Relaxed point defects in P4S7 (P21/c)

Each is one defect in a periodic cell, named by the atoms that it adds and removes. Nearby atoms may have rearranged, and its site needn't be the most stable one. Unless it was free, the lattice is the bulk crystal's, which may come from another functional.

Cl in place of one S atom (ClP32S55, charge +1), loosely relaxed in r2SCAN+rVV10:
88
Lattice="-6.2906 0 8.9184 -7.2578 0 -8.8247 0 -17.3809 0" pbc="T T T"
P -7.391 -13.768 -7.522
S -6.678 -17.165 -7.074
P -5.72 -15.289 -6.87
P -8.692 -16.699 -6.767
P -8.934 -8.015 -6.416
S -6.209 -3.408 -6.293
S -7.714 -9.461 -6.116
S -7.982 -12.908 -5.68
S -8.678 -6.392 -5.117
S -8.922 -16.073 -4.757
S -5.649 -15.001 -4.778
P -6.403 -2.933 -4.438
P -7.616 -14.458 -4.335
S -8.355 -2.36 -3.967
S -5.06 -1.353 -4.015
S -5.353 -11.008 -3.646
P -10.546 -12.256 -3.092
P -3.75 -12.279 -3.121
S -6.066 -4.501 -3.103
S -3.071 -8.88 -2.681
S -6.299 -7.925 -2.686
S -9.831 -8.876 -2.637
S -7.854 -13.997 -2.482
P -2.093 -10.739 -2.469
P -8.869 -10.744 -2.43
P -5.077 -9.373 -2.375
P -5.263 -0.738 -1.998
P -1.61 -2.152 -1.897
P -8.258 -2.067 -1.876
S -9.346 -5.266 -1.829
S -2.441 -5.202 -1.844
S -4.003 -16.701 -1.694
S -7.258 -0.218 -1.663
Cl -11.083 -16.664 -1.603
S -4.326 -13.163 -1.282
S -11.139 -13.132 -1.253
P -6.63 -3.641 -1.251
S -5.012 -2.379 -0.729
S -11.821 -2.32 -0.658
S -2.031 -11.039 -0.374
S -5.322 -10.015 -0.37
S -8.807 -11.052 -0.336
S -12.091 -9.988 -0.322
P -9.551 -5.773 0.022
P -2.721 -5.745 0.006
P -10.773 -11.587 0.104
P -3.992 -11.603 0.061
S -8.216 -7.356 0.445
S -1.403 -7.338 0.412
S -4.686 -6.313 0.375
S -11.513 -6.329 0.463
S -1.728 -15.068 0.789
S -8.495 -15.045 0.816
P -6.898 -13.747 1.333
S -9.217 -4.213 1.366
S -2.425 -4.206 1.37
S -6.185 -17.15 1.749
S -9.41 -0.76 1.745
S -2.644 -0.781 1.752
S -4.213 -12.087 1.915
P -5.225 -15.279 1.957
S -10.996 -12.079 1.954
P -8.194 -16.684 2.065
P -8.462 -8.001 2.452
P -4.663 -6.652 2.474
P -11.449 -6.632 2.561
S -5.78 -3.348 2.604
S -3.689 -8.504 2.681
S -7.236 -9.444 2.76
S -10.467 -8.487 2.766
S -7.491 -12.902 3.184
P -9.792 -5.093 3.21
P -3.017 -5.126 3.194
S -8.189 -6.364 3.727
S -8.429 -16.075 4.081
S -5.151 -14.987 4.053
P -7.122 -14.466 4.511
P -6.021 -2.929 4.452
S -7.981 -2.379 4.926
S -4.72 -1.275 4.896
S -4.879 -10.969 5.215
S -5.57 -4.468 5.787
S -5.797 -7.89 6.19
S -7.33 -14.022 6.374
P -4.582 -9.346 6.497
P -5.049 -0.827 6.894
S -6.959 -0.218 7.25
P -6.224 -3.673 7.628

Cl in place of one S atom (ClP32S55, charge -1), loosely relaxed in r2SCAN+rVV10:
88
Lattice="-6.2906 0 8.9184 -7.2578 0 -8.8247 0 -17.3809 0" pbc="T T T"
P -7.326 -13.794 -7.629
S -6.698 -17.199 -7.169
P -5.187 -6.643 -6.27
S -6.235 -3.461 -6.206
S -7.849 -9.499 -6.087
S -7.859 -12.897 -5.788
S -8.649 -6.37 -5.184
S -5.583 -15.053 -4.898
S -8.914 -16.001 -4.824
P -7.526 -14.444 -4.426
P -6.462 -2.909 -4.37
S -8.407 -2.245 -3.991
S -5.04 -1.4 -3.983
S -5.337 -11.03 -3.646
P -3.768 -12.353 -3.139
P -10.43 -12.348 -3.093
S -6.212 -4.438 -2.974
S -2.975 -8.969 -2.763
S -9.814 -8.926 -2.651
S -6.19 -7.922 -2.692
S -7.633 -13.862 -2.597
P -8.801 -10.77 -2.466
P -4.987 -9.389 -2.402
P -11.806 -9.445 -2.317
Cl -10.011 -16.406 -1.973
P -1.783 -2.331 -2.039
P -5.316 -0.681 -1.993
S -2.77 -5.499 -1.909
P -8.38 -1.842 -1.905
S -9.477 -5.254 -1.772
S -7.277 -0.035 -1.793
S -4.08 -16.617 -1.719
S -4.325 -13.17 -1.266
S -10.953 -13.247 -1.249
P -6.803 -3.457 -1.179
S -5.132 -2.288 -0.656
S -1.935 -11.122 -0.462
S -12.167 -2.313 -0.546
S -8.708 -11.065 -0.374
S -5.192 -9.979 -0.378
S -12.008 -10.086 -0.31
P -3.902 -11.602 0.04
P -2.908 -5.847 -0.029
P -10.658 -11.668 0.081
P -9.66 -5.747 0.074
S -1.626 -7.474 0.403
S -8.33 -7.355 0.442
S -4.871 -6.272 0.539
S -11.612 -6.31 0.566
S -8.416 -15.024 0.749
S -1.688 -15.045 0.687
S -2.42 -4.264 1.247
P -6.84 -13.762 1.332
S -9.267 -4.214 1.437
S -6.145 -17.156 1.736
S -9.373 -0.736 1.664
S -2.687 -0.706 1.776
P -11.98 -15.358 1.932
S -10.863 -12.14 1.935
S -4.104 -12.032 1.904
P -8.156 -16.674 2.006
P -1.429 -16.652 2.006
P -5.182 -15.299 1.977
P -1.785 -8.024 2.44
P -8.502 -8.004 2.451
P -4.688 -6.518 2.63
S -7.259 -9.444 2.717
S -5.46 -3.198 2.674
S -10.495 -8.508 2.801
S -3.793 -8.422 2.839
P -2.956 -5.026 3.148
S -7.432 -12.913 3.185
P -9.82 -5.106 3.276
S -8.189 -6.383 3.727
S -8.411 -16.083 4.031
S -5.118 -15.018 4.077
P -7.092 -14.499 4.496
P -5.857 -2.782 4.528
S -7.912 -2.464 4.768
S -4.706 -1.148 5.134
S -4.813 -11.092 5.247
S -5.576 -4.443 5.769
S -5.797 -8.014 6.226
S -7.334 -14.054 6.356
P -8.348 -10.856 6.362
P -5.213 -0.529 7.18
S -7.293 -0.426 7.269
P -6.341 -3.706 7.605

Cl in place of one S atom (ClP32S55, atomic moments summing to 0.6 μB), loosely relaxed in r2SCAN+rVV10:
88
Lattice="-6.2906 0 8.9184 -7.2578 0 -8.8247 0 -17.3809 0" pbc="T T T"
P -7.347 -13.764 -7.577
S -6.669 -17.161 -7.175
P -8.671 -16.677 -6.813
S -6.273 -3.429 -6.246
S -7.802 -9.484 -6.072
S -7.895 -12.9 -5.723
S -8.688 -6.376 -5.135
S -5.579 -15.026 -4.862
S -8.863 -16.055 -4.799
P -7.534 -14.462 -4.39
P -6.472 -2.937 -4.393
S -5.132 -1.352 -3.996
S -8.427 -2.375 -3.917
S -5.314 -11.023 -3.652
P -10.466 -12.292 -3.11
P -3.73 -12.321 -3.134
S -6.104 -4.486 -3.046
S -9.81 -8.889 -2.653
S -2.993 -8.932 -2.738
S -6.209 -7.917 -2.713
S -7.732 -13.977 -2.538
P -8.817 -10.742 -2.466
P -5.002 -9.377 -2.403
P -11.81 -9.387 -2.329
P -1.716 -2.203 -1.958
P -5.345 -0.705 -1.985
S -2.595 -5.38 -1.87
S -9.421 -5.251 -1.788
P -8.328 -2.076 -1.823
Cl -10.41 -16.791 -1.72
S -4.13 -16.627 -1.705
S -7.339 -0.21 -1.662
S -11.015 -13.193 -1.272
S -4.303 -13.16 -1.275
P -6.67 -3.609 -1.2
S -5.06 -2.332 -0.705
S -11.982 -2.124 -0.688
S -8.733 -11.052 -0.373
S -1.958 -11.076 -0.425
S -5.231 -9.986 -0.386
S -12.029 -10.047 -0.326
P -3.924 -11.592 0.047
P -2.819 -5.814 -0.006
P -10.688 -11.633 0.075
P -9.624 -5.758 0.059
S -1.516 -7.42 0.426
S -8.276 -7.34 0.451
S -11.577 -6.342 0.509
S -4.791 -6.318 0.46
S -8.436 -15.037 0.796
S -1.706 -15.034 0.754
P -6.85 -13.75 1.33
S -2.439 -4.238 1.309
S -9.286 -4.212 1.418
S -6.133 -17.137 1.728
S -9.357 -0.758 1.743
S -2.649 -0.742 1.75
S -10.894 -12.121 1.926
S -4.136 -12.044 1.907
P -8.144 -16.683 2.05
P -11.976 -15.307 1.963
P -5.173 -15.276 1.958
P -1.75 -8.022 2.443
P -8.485 -8.003 2.452
P -11.486 -6.67 2.598
P -4.703 -6.593 2.556
S -5.703 -3.312 2.61
S -7.239 -9.437 2.734
S -10.481 -8.518 2.773
S -3.761 -8.467 2.777
S -7.433 -12.904 3.185
P -3.013 -5.076 3.169
P -9.846 -5.12 3.251
S -8.216 -6.377 3.737
S -8.377 -16.076 4.065
S -5.102 -14.984 4.058
P -7.075 -14.472 4.511
P -6.001 -2.851 4.457
S -8.013 -2.475 4.858
S -4.803 -1.168 4.871
S -4.827 -11.024 5.224
S -5.565 -4.379 5.808
S -5.785 -7.944 6.208
S -7.293 -14.025 6.373
P -8.333 -10.803 6.397
P -5.136 -0.508 6.872
S -7.224 -0.279 7.191
P -6.215 -3.549 7.647

Cl in place of one S atom (ClP32S55, charge +1), relaxed in HSE06:
88
Lattice="-6.2906 0 8.9184 -7.2578 0 -8.8247 0 -17.3809 0" pbc="T T T"
P -7.392 -13.783 -7.521
S -6.68 -17.145 -7.063
P -5.74 -15.271 -6.862
P -8.679 -16.68 -6.761
P -8.949 -7.998 -6.416
S -6.185 -3.428 -6.253
S -7.729 -9.438 -6.126
S -7.99 -12.913 -5.7
S -8.684 -6.398 -5.121
S -8.914 -16.05 -4.772
S -5.666 -14.979 -4.784
P -7.625 -14.445 -4.359
P -6.397 -2.944 -4.407
S -8.342 -2.377 -3.961
S -5.071 -1.37 -3.999
S -5.344 -11.003 -3.645
P -3.746 -12.265 -3.128
P -10.543 -12.247 -3.096
S -6.06 -4.493 -3.076
S -3.072 -8.905 -2.673
S -6.283 -7.95 -2.669
S -9.832 -8.898 -2.629
S -7.877 -13.976 -2.515
P -2.108 -10.759 -2.463
P -8.889 -10.763 -2.428
P -5.062 -9.394 -2.37
P -11.826 -9.368 -2.326
P -5.283 -0.753 -2.003
P -1.589 -2.17 -1.884
P -8.247 -2.09 -1.881
S -9.323 -5.242 -1.791
S -2.418 -5.182 -1.807
S -4.029 -16.716 -1.708
S -7.266 -0.243 -1.675
Cl -11.117 -16.702 -1.626
S -4.332 -13.155 -1.31
S -11.146 -13.128 -1.278
P -6.635 -3.627 -1.245
S -5.023 -2.371 -0.735
S -11.819 -2.325 -0.662
S -2.05 -11.059 -0.381
S -5.316 -10.034 -0.384
S -8.83 -11.07 -0.346
S -12.084 -10.009 -0.339
P -4.003 -11.614 0.032
P -2.709 -5.73 0.035
P -10.786 -11.602 0.076
P -9.541 -5.758 0.051
S -1.414 -7.32 0.431
S -4.668 -6.295 0.377
S -8.227 -7.337 0.458
S -11.492 -6.313 0.472
S -1.725 -15.072 0.797
S -8.489 -15.046 0.819
P -6.898 -13.756 1.327
S -9.208 -4.218 1.393
S -2.414 -4.205 1.394
S -6.184 -17.126 1.752
S -2.631 -0.756 1.768
S -9.389 -0.736 1.757
S -11.025 -12.103 1.917
S -4.24 -12.109 1.877
P -5.242 -15.255 1.954
P -8.178 -16.662 2.068
P -8.475 -7.982 2.447
P -4.642 -6.634 2.461
P -11.429 -6.615 2.556
S -5.742 -3.358 2.64
S -7.251 -9.42 2.742
S -3.689 -8.484 2.672
S -10.465 -8.468 2.755
S -7.499 -12.907 3.161
P -9.792 -5.107 3.214
P -3.016 -5.14 3.188
S -8.194 -6.37 3.724
S -5.17 -14.966 4.038
S -8.42 -16.056 4.065
P -7.13 -14.454 4.483
P -6.001 -2.939 4.479
S -7.946 -2.4 4.949
S -4.713 -1.293 4.896
S -4.872 -10.969 5.218
S -5.559 -4.453 5.819
S -5.78 -7.915 6.201
S -7.352 -14.006 6.338
P -5.069 -0.857 6.879
S -6.964 -0.238 7.244
P -6.213 -3.654 7.648

Cl in place of one S atom (ClP32S55, atomic moments summing to 0.6 μB), relaxed in HSE06:
88
Lattice="-6.2906 0 8.9184 -7.2578 0 -8.8247 0 -17.3809 0" pbc="T T T"
P -7.347 -13.778 -7.58
S -6.666 -17.139 -7.164
P -8.653 -16.658 -6.807
S -6.251 -3.447 -6.213
S -7.817 -9.459 -6.084
S -7.903 -12.907 -5.746
S -8.694 -6.379 -5.137
S -5.595 -15.004 -4.871
S -8.849 -16.035 -4.812
P -7.54 -14.448 -4.414
P -6.465 -2.948 -4.369
S -5.146 -1.369 -3.979
S -8.413 -2.398 -3.915
S -5.31 -11.024 -3.647
P -10.464 -12.277 -3.114
P -3.727 -12.309 -3.136
S -6.101 -4.48 -3.026
S -2.994 -8.951 -2.727
S -6.195 -7.948 -2.697
S -7.752 -13.954 -2.571
S -9.808 -8.913 -2.643
P -8.833 -10.764 -2.458
P -4.988 -9.402 -2.398
P -11.793 -9.411 -2.325
P -5.369 -0.726 -1.987
P -1.699 -2.232 -1.949
S -2.564 -5.362 -1.836
S -9.394 -5.234 -1.756
P -8.315 -2.097 -1.834
Cl -10.442 -16.798 -1.741
S -4.152 -16.655 -1.715
S -7.349 -0.235 -1.668
S -11.024 -13.179 -1.294
S -4.31 -13.159 -1.299
P -6.671 -3.598 -1.2
S -5.067 -2.33 -0.709
S -11.977 -2.116 -0.702
S -8.753 -11.071 -0.378
S -1.978 -11.094 -0.43
S -5.223 -10.012 -0.4
S -12.022 -10.064 -0.34
P -3.934 -11.609 0.021
P -2.808 -5.801 0.02
P -10.698 -11.641 0.052
P -9.614 -5.749 0.082
S -1.523 -7.399 0.443
S -8.283 -7.323 0.464
S -11.557 -6.327 0.512
S -4.768 -6.304 0.467
S -8.437 -15.036 0.806
S -1.701 -15.04 0.758
P -6.852 -13.758 1.329
S -2.431 -4.244 1.333
S -9.28 -4.221 1.437
S -6.135 -17.118 1.736
S -9.342 -0.729 1.759
S -2.629 -0.715 1.763
S -10.923 -12.143 1.893
S -4.16 -12.072 1.872
P -11.992 -15.285 1.967
P -5.196 -15.257 1.957
P -8.13 -16.66 2.056
P -8.502 -7.981 2.448
P -1.763 -8.002 2.441
P -11.469 -6.647 2.59
P -4.684 -6.576 2.552
S -7.26 -9.411 2.72
S -5.68 -3.331 2.655
S -10.484 -8.494 2.766
S -3.759 -8.448 2.768
S -7.443 -12.905 3.164
P -3.015 -5.09 3.173
P -9.847 -5.129 3.252
S -8.223 -6.378 3.731
S -5.121 -14.969 4.043
S -8.366 -16.053 4.053
P -7.081 -14.457 4.483
P -5.991 -2.86 4.491
S -7.992 -2.502 4.879
S -4.811 -1.177 4.882
S -4.82 -11.02 5.224
S -5.539 -4.369 5.834
S -5.765 -7.973 6.221
S -7.313 -14.001 6.336
P -8.353 -10.82 6.404
P -5.149 -0.524 6.862
S -7.217 -0.306 7.172
P -6.207 -3.534 7.649

Cl in place of one S atom (ClP32S55, charge -1), relaxed in HSE06:
88
Lattice="-6.2906 0 8.9184 -7.2578 0 -8.8247 0 -17.3809 0" pbc="T T T"
P -7.316 -13.811 -7.64
S -6.697 -17.175 -7.177
P -8.669 -16.634 -6.805
P -5.177 -6.623 -6.274
S -6.225 -3.484 -6.164
S -7.874 -9.479 -6.101
S -7.873 -12.912 -5.822
S -8.654 -6.365 -5.189
S -5.597 -15.031 -4.91
S -8.88 -16.007 -4.816
P -7.533 -14.434 -4.457
P -6.463 -2.92 -4.338
S -8.394 -2.265 -3.983
S -5.063 -1.414 -3.957
S -5.329 -11.029 -3.634
P -10.422 -12.33 -3.1
P -3.762 -12.343 -3.138
S -6.219 -4.426 -2.945
S -2.97 -8.988 -2.755
S -6.16 -7.943 -2.687
S -7.656 -13.847 -2.632
S -9.815 -8.943 -2.649
P -8.815 -10.785 -2.468
P -4.966 -9.41 -2.397
P -11.791 -9.463 -2.314
Cl -10.016 -16.462 -2.022
P -1.766 -2.349 -2.04
P -5.352 -0.688 -1.995
S -2.757 -5.505 -1.885
P -8.365 -1.856 -1.917
S -7.304 -0.048 -1.811
S -4.089 -16.653 -1.73
S -9.457 -5.226 -1.733
S -10.94 -13.241 -1.274
S -4.331 -13.169 -1.286
P -6.811 -3.436 -1.179
S -5.151 -2.266 -0.66
S -12.175 -2.31 -0.553
S -1.951 -11.134 -0.468
S -8.721 -11.074 -0.387
S -5.181 -9.999 -0.392
S -11.997 -10.105 -0.326
P -10.659 -11.677 0.048
P -3.909 -11.616 0.016
P -2.901 -5.841 -0.001
P -9.652 -5.734 0.104
S -1.629 -7.452 0.418
S -8.333 -7.328 0.459
S -11.593 -6.295 0.572
S -4.853 -6.267 0.553
S -1.677 -15.055 0.696
S -8.405 -15.034 0.748
P -6.837 -13.773 1.332
S -2.411 -4.264 1.261
S -9.269 -4.218 1.462
S -6.139 -17.133 1.74
S -9.348 -0.718 1.694
S -2.679 -0.67 1.805
P -11.989 -15.338 1.933
S -10.881 -12.166 1.894
S -4.117 -12.052 1.874
P -8.136 -16.654 2.012
P -5.195 -15.278 1.985
P -8.519 -7.981 2.447
P -1.8 -8 2.437
P -4.678 -6.493 2.636
S -7.277 -9.415 2.702
S -5.447 -3.208 2.713
S -10.498 -8.484 2.795
S -3.795 -8.394 2.84
S -7.436 -12.917 3.164
P -2.959 -5.027 3.151
P -9.828 -5.117 3.282
S -8.201 -6.385 3.725
S -8.402 -16.059 4.015
S -5.138 -15.01 4.072
P -7.099 -14.484 4.473
P -5.862 -2.798 4.558
S -7.906 -2.512 4.786
S -4.725 -1.169 5.142
S -4.809 -11.088 5.256
S -5.567 -4.437 5.797
S -5.779 -8.037 6.23
S -7.359 -14.03 6.326
P -8.358 -10.874 6.366
P -5.209 -0.549 7.163
S -7.289 -0.448 7.244
P -6.337 -3.691 7.609
